Relaxed structures from a DFT study of Pd at the Σ11 (113)[1-10] symmetric tilt grain boundary in fcc Cu

They can include metastable forms and reference structures, such as a clean host or a free molecule. Learned potentials proposed many of the starting structures, and made any amorphous part.

A slab (Cu175Pd), relaxed in r2SCAN with the first 24 atoms held:
176
Lattice="5.0567 -8.3857 0 5.0567 8.3857 0 0 0 35.59" pbc="T T F"
Cu 3.157 -3.975 16.061
Cu 5.686 -3.975 16.061
Cu 1.893 0.218 16.061
Cu 4.422 0.218 16.061
Cu 6.95 0.218 16.061
Cu 9.479 0.218 16.061
Cu 3.157 4.411 16.061
Cu 5.686 4.411 16.061
Cu 5.686 -6.247 17.254
Cu 1.893 -2.054 17.254
Cu 4.422 -2.054 17.254
Cu 6.95 -2.054 17.254
Cu 3.158 2.139 17.254
Cu 5.686 2.139 17.254
Cu 8.214 2.139 17.254
Cu 4.422 6.332 17.254
Cu 3.157 -3.977 18.452
Cu 5.686 -3.977 18.452
Cu 1.893 0.216 18.452
Cu 4.422 0.216 18.452
Cu 6.95 0.216 18.452
Cu 9.479 0.216 18.452
Cu 3.157 4.409 18.452
Cu 5.686 4.409 18.452
Cu 4.448 -4.371 6.504
Cu 6.976 -4.371 6.504
Cu 0.655 -0.178 6.504
Cu 3.183 -0.178 6.504
Cu 5.712 -0.178 6.504
Cu 8.24 -0.178 6.504
Cu 4.448 4.015 6.504
Cu 6.976 4.015 6.504
Cu 4.448 -6.658 7.429
Cu 3.184 -2.465 7.429
Cu 5.712 -2.465 7.429
Cu 8.24 -2.465 7.429
Cu 1.919 1.728 7.429
Cu 4.448 1.728 7.429
Cu 6.976 1.727 7.429
Cu 5.712 5.921 7.429
Cu 3.181 -4.777 8.558
Cu 5.71 -4.777 8.558
Cu 1.917 -0.584 8.558
Cu 4.446 -0.584 8.557
Cu 6.974 -0.584 8.557
Cu 9.502 -0.584 8.558
Cu 3.182 3.609 8.558
Cu 5.71 3.609 8.558
Cu 5.707 -7.045 9.622
Cu 1.915 -2.852 9.622
Cu 4.443 -2.852 9.622
Cu 6.971 -2.852 9.622
Cu 3.179 1.341 9.622
Cu 5.707 1.341 9.622
Cu 8.235 1.341 9.622
Cu 4.443 5.534 9.622
Cu 4.439 -5.135 10.708
Cu 6.967 -5.135 10.708
Cu 0.646 -0.942 10.708
Cu 3.175 -0.942 10.708
Cu 5.703 -0.942 10.708
Cu 8.232 -0.942 10.708
Cu 4.439 3.251 10.708
Cu 6.968 3.251 10.708
Cu 3.17 -3.225 11.781
Cu 5.698 -3.225 11.781
Cu 1.906 0.968 11.781
Cu 4.434 0.968 11.781
Cu 6.963 0.968 11.781
Cu 9.491 0.968 11.781
Cu 3.17 5.16 11.781
Cu 5.698 5.16 11.78
Cu 5.694 -5.515 12.87
Cu 1.902 -1.323 12.869
Cu 4.43 -1.323 12.87
Cu 6.959 -1.323 12.87
Cu 3.166 2.87 12.87
Cu 5.694 2.87 12.87
Cu 8.223 2.87 12.87
Cu 4.43 7.063 12.87
Cu 4.427 -3.605 13.927
Cu 6.955 -3.605 13.927
Cu 0.634 0.588 13.927
Cu 3.163 0.588 13.928
Cu 5.691 0.588 13.927
Cu 8.219 0.588 13.927
Cu 4.427 4.781 13.927
Cu 6.955 4.781 13.927
Cu 4.425 -5.893 15.046
Cu 3.161 -1.7 15.046
Cu 5.689 -1.7 15.046
Cu 8.218 -1.7 15.046
Cu 1.897 2.493 15.045
Cu 4.425 2.493 15.046
Cu 6.953 2.493 15.046
Cu 5.689 6.686 15.045
Cu 4.426 -5.894 19.462
Cu 3.161 -1.702 19.461
Cu 5.689 -1.702 19.461
Cu 8.218 -1.702 19.461
Cu 1.897 2.491 19.462
Cu 4.425 2.491 19.462
Cu 6.954 2.491 19.463
Cu 5.689 6.684 19.461
Cu 4.429 -3.605 20.587
Cu 6.957 -3.606 20.587
Cu 0.636 0.588 20.588
Cu 3.165 0.588 20.588
Cu 5.694 0.587 20.588
Cu 8.221 0.588 20.587
Cu 4.428 4.78 20.588
Cu 6.957 4.779 20.588
Cu 5.697 -5.516 21.638
Cu 1.903 -1.324 21.634
Cu 4.432 -1.324 21.634
Cu 6.96 -1.324 21.634
Cu 3.167 2.869 21.638
Cu 5.694 2.868 21.636
Cu 8.226 2.868 21.636
Cu 4.431 7.061 21.634
Cu 3.173 -3.227 22.734
Cu 5.701 -3.225 22.735
Cu 1.907 0.968 22.736
Cu 4.436 0.967 22.736
Cu 6.964 0.966 22.736
Cu 9.492 0.966 22.736
Cu 3.17 5.161 22.735
Cu 5.699 5.158 22.734
Cu 4.444 -5.134 23.803
Cu 6.969 -5.13 23.806
Cu 0.647 -0.942 23.795
Cu 3.176 -0.942 23.794
Cu 5.706 -0.942 23.798
Cu 8.232 -0.942 23.798
Cu 6.968 3.25 23.795
Cu 4.436 3.253 23.805
Cu 5.711 -7.04 24.89
Cu 1.915 -2.853 24.885
Cu 4.446 -2.85 24.888
Cu 6.973 -2.849 24.893
Cu 3.178 1.344 24.89
Cu 5.707 1.343 24.889
Cu 8.238 1.344 24.889
Cu 4.442 5.536 24.889
Cu 3.183 -4.765 25.958
Cu 5.711 -4.76 25.978
Cu 1.92 -0.575 25.956
Cu 4.446 -0.567 25.958
Cu 6.977 -0.565 25.966
Cu 9.508 -0.567 25.958
Cu 3.183 3.623 25.979
Cu 5.711 3.62 25.958
Cu 4.453 -6.687 27.038
Cu 3.187 -2.501 27.034
Cu 5.707 -2.468 27.036
Cu 8.251 -2.47 27.037
Cu 1.921 1.675 27.049
Cu 4.447 1.698 27.038
Cu 6.979 1.702 27.033
Cu 5.715 5.884 27.034
Cu 3.188 -0.214 28.149
Cu 4.409 -4.393 28.169
Cu 0.662 -0.214 28.15
Cu 5.704 -0.167 28.159
Cu 8.259 -0.167 28.16
Cu 4.495 3.993 28.169
Cu 6.981 3.998 28.153
Pd 6.978 -4.368 28.284
Cu 5.674 -6.364 29.124
Cu 1.925 -2.112 29.091
Cu 4.46 -2.101 29.094
Cu 6.981 -1.993 29.121
Cu 3.227 2.022 29.123
Cu 5.729 2.092 29.102
Cu 8.23 2.093 29.102
Cu 4.447 6.285 29.094

A slab (Cu175Pd), relaxed in r2SCAN with the first 24 atoms held:
176
Lattice="5.0567 -8.3857 0 5.0567 8.3857 0 0 0 35.59" pbc="T T F"
Cu 3.157 -3.975 16.061
Cu 5.686 -3.975 16.061
Cu 1.893 0.218 16.061
Cu 4.422 0.218 16.061
Cu 6.95 0.218 16.061
Cu 9.479 0.218 16.061
Cu 3.157 4.411 16.061
Cu 5.686 4.411 16.061
Cu 5.686 -6.247 17.254
Cu 1.893 -2.054 17.254
Cu 4.422 -2.054 17.254
Cu 6.95 -2.054 17.254
Cu 3.158 2.139 17.254
Cu 5.686 2.139 17.254
Cu 8.214 2.139 17.254
Cu 4.422 6.332 17.254
Cu 3.157 -3.977 18.452
Cu 5.686 -3.977 18.452
Cu 1.893 0.216 18.452
Cu 4.422 0.216 18.452
Cu 6.95 0.216 18.452
Cu 9.479 0.216 18.452
Cu 3.157 4.409 18.452
Cu 5.686 4.409 18.452
Cu 4.448 -4.37 6.507
Cu 6.976 -4.37 6.507
Cu 0.655 -0.177 6.507
Cu 3.183 -0.177 6.507
Cu 5.712 -0.177 6.507
Cu 8.24 -0.177 6.507
Cu 4.448 4.016 6.507
Cu 6.976 4.016 6.507
Cu 4.448 -6.657 7.431
Cu 3.184 -2.464 7.431
Cu 5.712 -2.464 7.432
Cu 8.24 -2.464 7.431
Cu 1.919 1.729 7.431
Cu 4.448 1.729 7.432
Cu 6.976 1.729 7.432
Cu 5.712 5.922 7.432
Cu 3.182 -4.776 8.56
Cu 5.71 -4.776 8.56
Cu 1.917 -0.583 8.56
Cu 4.445 -0.583 8.56
Cu 6.974 -0.583 8.56
Cu 9.502 -0.583 8.56
Cu 3.181 3.61 8.56
Cu 5.71 3.61 8.56
Cu 5.707 -7.044 9.624
Cu 1.915 -2.851 9.624
Cu 4.443 -2.851 9.624
Cu 6.971 -2.851 9.624
Cu 3.179 1.342 9.624
Cu 5.707 1.342 9.624
Cu 8.236 1.342 9.624
Cu 4.443 5.535 9.624
Cu 4.439 -5.134 10.71
Cu 6.968 -5.134 10.71
Cu 0.647 -0.942 10.709
Cu 3.175 -0.941 10.71
Cu 5.703 -0.942 10.71
Cu 8.232 -0.941 10.71
Cu 4.439 3.251 10.71
Cu 6.968 3.251 10.71
Cu 3.17 -3.225 11.782
Cu 5.698 -3.224 11.782
Cu 1.906 0.968 11.782
Cu 4.434 0.968 11.782
Cu 6.963 0.968 11.782
Cu 9.491 0.968 11.782
Cu 3.17 5.161 11.782
Cu 5.698 5.161 11.782
Cu 5.694 -5.515 12.87
Cu 1.902 -1.322 12.871
Cu 4.43 -1.322 12.871
Cu 6.959 -1.322 12.871
Cu 3.166 2.871 12.871
Cu 5.695 2.871 12.871
Cu 8.223 2.871 12.871
Cu 4.431 7.063 12.871
Cu 4.427 -3.605 13.928
Cu 6.955 -3.605 13.928
Cu 0.634 0.588 13.928
Cu 3.163 0.588 13.928
Cu 5.691 0.588 13.928
Cu 8.219 0.588 13.928
Cu 4.427 4.781 13.928
Cu 6.955 4.781 13.928
Cu 4.425 -5.893 15.046
Cu 3.161 -1.7 15.046
Cu 5.689 -1.7 15.046
Cu 8.218 -1.7 15.046
Cu 1.897 2.493 15.046
Cu 4.425 2.493 15.046
Cu 6.953 2.493 15.046
Cu 5.689 6.686 15.046
Cu 4.425 -5.895 19.461
Cu 3.161 -1.702 19.462
Cu 5.69 -1.702 19.46
Cu 8.218 -1.701 19.461
Cu 1.897 2.491 19.462
Cu 4.425 2.491 19.462
Cu 6.954 2.491 19.462
Cu 5.689 6.684 19.461
Cu 4.429 -3.606 20.586
Cu 6.957 -3.606 20.586
Cu 0.636 0.587 20.587
Cu 3.165 0.588 20.587
Cu 5.693 0.587 20.587
Cu 8.221 0.588 20.586
Cu 4.428 4.78 20.587
Cu 6.957 4.78 20.587
Cu 5.696 -5.517 21.636
Cu 1.903 -1.324 21.634
Cu 4.432 -1.324 21.633
Cu 6.959 -1.324 21.633
Cu 3.166 2.869 21.636
Cu 5.696 2.868 21.633
Cu 8.225 2.869 21.636
Cu 4.431 7.061 21.634
Cu 3.172 -3.226 22.733
Cu 5.699 -3.225 22.733
Cu 1.907 0.967 22.733
Cu 4.434 0.967 22.735
Cu 6.964 0.967 22.735
Cu 9.491 0.967 22.733
Cu 3.169 5.159 22.733
Cu 5.699 5.159 22.733
Cu 4.441 -5.134 23.8
Cu 6.966 -5.134 23.8
Cu 0.647 -0.94 23.796
Cu 3.177 -0.942 23.796
Cu 5.704 -0.941 23.797
Cu 8.23 -0.941 23.796
Cu 4.439 3.251 23.795
Cu 6.968 3.25 23.796
Cu 5.708 -7.042 24.887
Cu 1.916 -2.85 24.883
Cu 4.445 -2.849 24.887
Cu 6.971 -2.848 24.887
Cu 3.176 1.345 24.89
Cu 5.708 1.344 24.887
Cu 8.24 1.345 24.89
Cu 4.442 5.536 24.883
Cu 3.184 -4.759 25.962
Cu 5.711 -4.761 25.968
Cu 1.923 -0.569 25.957
Cu 4.448 -0.568 25.963
Cu 6.975 -0.568 25.963
Cu 9.5 -0.569 25.957
Cu 3.182 3.626 25.962
Cu 5.711 3.625 25.957
Cu 4.45 -6.682 27.04
Cu 3.187 -2.49 27.033
Cu 5.714 -2.493 27.036
Cu 8.24 -2.49 27.033
Cu 1.92 1.704 27.04
Cu 4.447 1.702 27.03
Cu 6.98 1.702 27.031
Cu 5.714 5.896 27.027
Cu 0.658 -0.21 28.132
Cu 4.454 4.018 28.149
Cu 6.975 4.018 28.148
Cu 4.442 -4.371 28.159
Cu 6.986 -4.371 28.159
Cu 3.186 -0.175 28.159
Cu 5.715 -0.176 28.157
Cu 8.244 -0.175 28.16
Cu 1.924 -2.088 29.085
Cu 4.451 -2.079 29.085
Cu 6.978 -2.079 29.085
Cu 3.232 2.112 29.103
Cu 5.714 2.115 29.082
Cu 8.197 2.112 29.104
Cu 4.448 6.298 29.085
Pd 5.714 -6.321 29.247

A slab (Cu175Pd), relaxed in r2SCAN with the first 24 atoms held:
176
Lattice="5.0567 -8.3857 0 5.0567 8.3857 0 0 0 35.59" pbc="T T F"
Cu 3.157 -3.975 16.061
Cu 5.686 -3.975 16.061
Cu 1.893 0.218 16.061
Cu 4.422 0.218 16.061
Cu 6.95 0.218 16.061
Cu 9.479 0.218 16.061
Cu 3.157 4.411 16.061
Cu 5.686 4.411 16.061
Cu 5.686 -6.247 17.254
Cu 1.893 -2.054 17.254
Cu 4.422 -2.054 17.254
Cu 6.95 -2.054 17.254
Cu 3.158 2.139 17.254
Cu 5.686 2.139 17.254
Cu 8.214 2.139 17.254
Cu 4.422 6.332 17.254
Cu 3.157 -3.977 18.452
Cu 5.686 -3.977 18.452
Cu 1.893 0.216 18.452
Cu 4.422 0.216 18.452
Cu 6.95 0.216 18.452
Cu 9.479 0.216 18.452
Cu 3.157 4.409 18.452
Cu 5.686 4.409 18.452
Cu 4.448 -4.369 6.507
Cu 6.976 -4.37 6.507
Cu 0.655 -0.177 6.507
Cu 3.183 -0.177 6.507
Cu 5.712 -0.177 6.508
Cu 8.24 -0.177 6.508
Cu 4.448 4.016 6.507
Cu 6.976 4.016 6.508
Cu 4.448 -6.657 7.432
Cu 3.184 -2.464 7.431
Cu 5.712 -2.464 7.432
Cu 8.24 -2.464 7.432
Cu 1.919 1.729 7.431
Cu 4.448 1.729 7.432
Cu 6.976 1.729 7.432
Cu 5.712 5.922 7.431
Cu 3.182 -4.776 8.56
Cu 5.71 -4.776 8.56
Cu 1.918 -0.583 8.56
Cu 4.446 -0.583 8.56
Cu 6.974 -0.583 8.56
Cu 9.503 -0.583 8.56
Cu 3.182 3.61 8.56
Cu 5.71 3.61 8.56
Cu 5.707 -7.044 9.624
Cu 1.915 -2.851 9.624
Cu 4.443 -2.851 9.624
Cu 6.971 -2.851 9.625
Cu 3.178 1.342 9.624
Cu 5.707 1.342 9.624
Cu 8.236 1.342 9.624
Cu 4.443 5.535 9.624
Cu 4.439 -5.134 10.71
Cu 6.968 -5.134 10.709
Cu 0.647 -0.941 10.71
Cu 3.175 -0.941 10.71
Cu 5.704 -0.941 10.71
Cu 8.232 -0.941 10.71
Cu 4.439 3.252 10.71
Cu 6.968 3.252 10.71
Cu 3.17 -3.224 11.782
Cu 5.698 -3.224 11.782
Cu 1.906 0.968 11.783
Cu 4.434 0.969 11.782
Cu 6.963 0.968 11.782
Cu 9.491 0.969 11.782
Cu 3.17 5.161 11.782
Cu 5.698 5.161 11.782
Cu 5.695 -5.515 12.87
Cu 1.902 -1.322 12.871
Cu 4.43 -1.322 12.871
Cu 6.959 -1.322 12.871
Cu 3.166 2.871 12.87
Cu 5.695 2.871 12.871
Cu 8.223 2.871 12.871
Cu 4.431 7.064 12.871
Cu 4.427 -3.604 13.928
Cu 6.955 -3.605 13.928
Cu 0.634 0.588 13.928
Cu 3.163 0.588 13.928
Cu 5.691 0.588 13.928
Cu 8.22 0.588 13.928
Cu 4.427 4.781 13.928
Cu 6.955 4.781 13.928
Cu 4.425 -5.892 15.046
Cu 3.161 -1.7 15.046
Cu 5.689 -1.7 15.046
Cu 8.218 -1.7 15.046
Cu 1.897 2.493 15.046
Cu 4.425 2.493 15.046
Cu 6.953 2.493 15.047
Cu 5.689 6.686 15.046
Cu 4.426 -5.894 19.462
Cu 3.161 -1.702 19.461
Cu 5.69 -1.702 19.461
Cu 8.217 -1.702 19.461
Cu 1.897 2.491 19.463
Cu 4.424 2.492 19.462
Cu 6.954 2.492 19.459
Cu 5.689 6.683 19.461
Cu 4.43 -3.606 20.588
Cu 6.957 -3.605 20.589
Cu 0.635 0.587 20.585
Cu 3.165 0.587 20.585
Cu 5.695 0.586 20.585
Cu 8.22 0.587 20.585
Cu 4.428 4.78 20.588
Cu 6.957 4.78 20.587
Cu 5.696 -5.516 21.638
Cu 1.903 -1.324 21.633
Cu 4.434 -1.325 21.634
Cu 6.96 -1.324 21.638
Cu 3.167 2.869 21.638
Cu 5.697 2.868 21.631
Cu 8.224 2.868 21.631
Cu 4.429 7.061 21.635
Cu 3.171 -3.226 22.733
Cu 5.7 -3.225 22.739
Cu 1.907 0.966 22.729
Cu 4.44 0.967 22.728
Cu 6.964 0.966 22.735
Cu 9.488 0.966 22.73
Cu 3.171 5.16 22.739
Cu 5.699 5.159 22.733
Cu 4.436 -5.131 23.796
Cu 6.968 -5.135 23.806
Cu 0.645 -0.944 23.795
Cu 3.178 -0.945 23.795
Cu 5.703 -0.938 23.804
Cu 8.232 -0.938 23.804
Cu 6.968 3.249 23.793
Cu 4.444 3.254 23.796
Cu 5.692 -7.049 24.863
Cu 1.916 -2.859 24.886
Cu 4.44 -2.843 24.893
Cu 6.972 -2.842 24.892
Cu 3.197 1.335 24.862
Cu 5.711 1.342 24.891
Cu 8.233 1.343 24.891
Cu 4.448 5.544 24.893
Cu 3.18 -4.764 25.964
Cu 5.695 -4.736 25.957
Cu 1.919 -0.611 25.954
Cu 4.447 -0.568 25.976
Cu 6.976 -0.568 25.976
Cu 9.506 -0.566 25.977
Cu 3.202 3.65 25.957
Cu 5.717 3.621 25.963
Cu 3.189 -2.504 27.047
Cu 5.716 -2.492 27.049
Cu 8.241 -2.493 27.049
Cu 6.981 1.694 27.047
Cu 5.712 5.882 27.046
Cu 4.416 -6.689 27.054
Pd 1.926 1.697 27.071
Cu 4.49 1.695 27.054
Cu 4.448 -4.388 28.166
Cu 6.982 -4.354 28.216
Cu 0.638 -0.216 28.203
Cu 3.211 -0.217 28.204
Cu 5.721 -0.189 28.18
Cu 8.242 -0.188 28.181
Cu 4.46 3.996 28.165
Cu 6.982 3.996 28.161
Cu 1.923 -2.114 29.104
Cu 4.462 -2.114 29.106
Cu 6.98 -2.081 29.111
Cu 5.731 2.098 29.119
Cu 8.234 2.099 29.12
Cu 4.441 6.27 29.105
Cu 5.67 -6.273 29.168
Cu 3.239 2.112 29.168
